Relaxed structures: R-3m Sb2Te3(0001) on Cmc21 Ag5SbS4(010)

4 cells of Sb2Te3(0001) on 1 of Ag5SbS4(010), with [10-10] along [100]; the film is strained by +5.0% and +0.2% in the plane and −3.2% along its normal. The learned potential PET-MAD placed the film on the substrate, for up to three pairs of terminations. DFT then relaxed up to 6 Å on each side of the interface, with the rest of the substrate held and the rest of the film rigid, and the same atoms of each slab alone.

The interface (40 Ag, 32 S, 32 Sb and 36 Te atoms), relaxed in r2SCAN+rVV10:
140
Lattice="7.7867 0 0 0 8.5809 0 0 0 67.2" pbc="T T F"
S 1.813 5.192 6.591
S 5.956 5.189 6.604
Sb 7.779 3.807 7.337
Ag 3.875 4.402 7.799
Ag 1.422 7.134 8.036
Ag 6.361 7.132 8.04
S 7.785 0.291 9.241
Ag 2.388 1.204 9.176
Ag 5.392 1.193 9.175
S 3.89 7.453 9.184
S 7.784 4.599 9.742
S 3.894 3.061 9.88
Ag 2.436 5.645 10.281
Ag 5.348 5.655 10.288
Ag 1.413 3.012 11.149
Ag 6.367 3.009 11.142
Ag 3.892 8.3 11.543
Sb 7.786 7.984 11.626
S 1.805 0.867 12.426
S 5.982 0.867 12.426
S 2.088 5.157 12.821
S 5.699 5.157 12.821
Sb 3.893 3.683 13.594
Ag 0 4.242 13.921
Ag 2.474 7.235 14.181
Ag 5.313 7.235 14.181
Ag 1.484 1.396 14.94
Ag 6.303 1.396 14.94
S 0 7.349 15.312
S 3.893 0.312 15.514
S 3.893 4.603 15.893
S 0 3.059 16.095
Ag 1.484 5.687 16.467
Ag 6.303 5.687 16.467
Ag 2.474 2.945 17.226
Ag 5.313 2.945 17.226
Ag 0 8.533 17.486
Sb 3.893 7.973 17.814
S 2.088 0.867 18.586
S 5.699 0.867 18.586
S 1.805 5.157 18.981
S 5.982 5.157 18.981
Sb 0 3.683 19.753
Ag 3.893 4.242 20.08
Ag 1.42 7.235 20.34
Ag 6.367 7.235 20.34
Ag 2.409 1.396 21.099
Ag 5.377 1.396 21.099
S 3.893 7.349 21.471
S 0 0.312 21.674
S 0 4.603 22.052
S 3.893 3.059 22.255
Ag 2.409 5.687 22.627
Ag 5.377 5.687 22.627
Ag 1.42 2.945 23.385
Ag 6.367 2.945 23.385
Ag 3.893 8.533 23.646
Sb 0 7.973 23.973
S 1.805 0.867 24.745
S 5.982 0.867 24.745
S 2.088 5.157 25.14
S 5.699 5.157 25.14
Sb 3.891 3.702 25.942
Ag 7.784 4.008 26.045
Ag 2.472 7.296 26.432
Ag 5.295 7.293 26.398
Ag 1.485 1.399 27.317
Ag 6.363 1.383 27.301
S 7.785 7.323 27.618
S 3.914 0.367 27.738
S 3.89 4.603 28.328
S 0.017 3.198 28.425
Ag 1.497 5.509 28.448
Ag 6.263 5.538 28.447
Ag 2.509 2.878 29.6
Ag 5.32 2.904 29.56
Ag 7.774 0.087 29.681
Sb 3.93 8.012 30.086
S 2.079 0.802 30.83
S 5.727 0.869 30.859
Te 3.96 3.533 33.314
Te 0.096 5.697 33.323
Te 0.08 1.443 33.444
Te 3.988 7.768 33.477
Sb 6.519 3.538 35.02
Sb 2.644 5.643 34.988
Sb 2.585 1.425 35.053
Sb 6.556 7.8 35.074
Te 5.227 1.404 36.968
Te 1.278 3.515 36.972
Te 5.182 5.699 36.99
Te 1.316 7.826 36.967
Sb 7.721 1.392 38.917
Sb 3.828 3.537 38.917
Sb 7.721 5.682 38.917
Sb 3.828 7.827 38.917
Te 2.512 1.393 40.568
Te 6.406 3.538 40.568
Te 2.512 5.683 40.568
Te 6.406 7.829 40.568
Te 5.198 1.39 43.472
Te 1.305 3.535 43.472
Te 5.198 5.68 43.472
Te 1.305 7.825 43.472
Sb 7.782 1.39 45.123
Sb 3.889 3.535 45.123
Sb 7.782 5.681 45.123
Sb 3.889 7.826 45.123
Te 2.559 1.39 47.044
Te 6.452 3.535 47.044
Te 2.559 5.681 47.044
Te 6.452 7.826 47.044
Sb 5.125 1.392 48.966
Sb 1.232 3.537 48.966
Sb 5.125 5.682 48.966
Sb 1.232 7.827 48.966
Te 7.704 1.393 50.616
Te 3.81 3.538 50.616
Te 7.704 5.683 50.616
Te 3.81 7.829 50.616
Te 2.603 1.39 53.521
Te 6.496 3.535 53.521
Te 2.603 5.68 53.521
Te 6.496 7.825 53.521
Sb 5.186 1.39 55.171
Sb 1.293 3.535 55.171
Sb 5.186 5.681 55.171
Sb 1.293 7.826 55.171
Te 7.706 1.39 57.088
Te 3.813 3.535 57.088
Te 7.706 5.68 57.088
Te 3.813 7.826 57.088
Sb 2.465 1.391 59.024
Sb 6.358 3.536 59.024
Sb 2.465 5.681 59.024
Sb 6.358 7.826 59.024
Te 5.027 1.389 60.67
Te 1.134 3.534 60.67
Te 5.027 5.679 60.67
Te 1.134 7.825 60.67

The strained slab of R-3m Sb2Te3(0001) alone (24 Sb and 36 Te atoms), relaxed in r2SCAN+rVV10:
60
Lattice="7.7867 0 0 0 8.5809 0 0 0 40.32" pbc="T T F"
Te 0.087 1.377 6.537
Te 3.98 3.522 6.537
Te 0.087 5.667 6.537
Te 3.98 7.812 6.537
Sb 2.655 1.382 8.178
Sb 6.549 3.527 8.178
Sb 2.655 5.673 8.178
Sb 6.549 7.818 8.178
Te 5.196 1.378 10.11
Te 1.302 3.524 10.11
Te 5.196 5.669 10.11
Te 1.302 7.814 10.11
Sb 7.717 1.377 12.03
Sb 3.824 3.523 12.03
Sb 7.717 5.668 12.03
Sb 3.824 7.813 12.03
Te 2.509 1.379 13.68
Te 6.402 3.524 13.68
Te 2.509 5.669 13.68
Te 6.402 7.814 13.68
Te 5.195 1.376 16.585
Te 1.301 3.521 16.585
Te 5.195 5.666 16.585
Te 1.301 7.811 16.585
Sb 7.779 1.376 18.235
Sb 3.885 3.521 18.235
Sb 7.779 5.666 18.235
Sb 3.885 7.812 18.235
Te 2.555 1.376 20.156
Te 6.449 3.521 20.156
Te 2.555 5.666 20.156
Te 6.449 7.812 20.156
Sb 5.122 1.377 22.078
Sb 1.228 3.523 22.078
Sb 5.122 5.668 22.078
Sb 1.228 7.813 22.078
Te 7.7 1.379 23.729
Te 3.807 3.524 23.729
Te 7.7 5.669 23.729
Te 3.807 7.814 23.729
Te 2.599 1.376 26.634
Te 6.492 3.521 26.634
Te 2.599 5.666 26.634
Te 6.492 7.811 26.634
Sb 5.183 1.376 28.284
Sb 1.29 3.521 28.284
Sb 5.183 5.666 28.284
Sb 1.29 7.812 28.284
Te 7.703 1.376 30.201
Te 3.809 3.521 30.201
Te 7.703 5.666 30.201
Te 3.809 7.811 30.201
Sb 2.461 1.376 32.136
Sb 6.354 3.522 32.136
Sb 2.461 5.667 32.136
Sb 6.354 7.812 32.136
Te 5.024 1.375 33.783
Te 1.131 3.52 33.783
Te 5.024 5.665 33.783
Te 1.131 7.81 33.783
